Relaxed crystal structures

Cu2ZnSiO4 (Pc), relaxed in r2SCAN:
{"group": "Pc", "cell": {"a": 5.248, "b": 5.356, "c": 8.044, "beta": 127.87}, "sites": [["Cu", "2a", 0, 0.1645, 0], ["Cu", "2a", 0.1588, 0.2541, 0.7259], ["Zn", "2a", 0.4374, 0.1758, 0.4763], ["Si", "2a", 0.711, 0.3415, 0.2347], ["O", "2a", 0.0318, 0.3318, 0.2461], ["O", "2a", 0.4168, 0.1854, 0.0256], ["O", "2a", 0.5998, 0.3728, 0.7278], ["O", "2a", 0.7794, 0.1972, 0.439]]}

ZnAu2SiO4 (Pc), relaxed in r2SCAN:
{"group": "Pc", "cell": {"a": 5.688, "b": 6.152, "c": 8.451, "beta": 130.27}, "sites": [["Au", "2a", 0, 0.3302, 0], ["Au", "2a", 0.2869, 0.193, 0.7746], ["Zn", "2a", 0.6202, 0.2119, 0.5285], ["Si", "2a", 0.8613, 0.2761, 0.2633], ["O", "2a", 0.1811, 0.2531, 0.2998], ["O", "2a", 0.6061, 0.1066, 0.0802], ["O", "2a", 0.7464, 0.4683, 0.708], ["O", "2a", 0.9047, 0.2032, 0.4666]]}

Ag2CdSiO4 (Pc), relaxed in r2SCAN:
{"group": "Pc", "cell": {"a": 5.532, "b": 5.865, "c": 8.768, "beta": 127.44}, "sites": [["Ag", "2a", 0, 0.2039, 0], ["Ag", "2a", 0.2453, 0.2973, 0.7824], ["Cd", "2a", 0.5131, 0.201, 0.5242], ["Si", "2a", 0.7657, 0.3068, 0.2747], ["O", "2a", 0.0668, 0.3154, 0.2815], ["O", "2a", 0.498, 0.1552, 0.0892], ["O", "2a", 0.6307, 0.437, 0.753], ["O", "2a", 0.8538, 0.1892, 0.4726]]}

Cu2CdSiO4 (Pc), relaxed in r2SCAN:
{"group": "Pc", "cell": {"a": 5.273, "b": 5.605, "c": 8.549, "beta": 131.77}, "sites": [["Cu", "2a", 0, 0.1315, 0], ["Cu", "2a", 0.2435, 0.2655, 0.7168], ["Cd", "2a", 0.5077, 0.1515, 0.4496], ["Si", "2a", 0.7586, 0.3629, 0.2021], ["O", "2a", 0.0509, 0.3703, 0.1846], ["O", "2a", 0.4178, 0.2216, 0], ["O", "2a", 0.658, 0.3679, 0.7138], ["O", "2a", 0.9092, 0.2046, 0.4102]]}
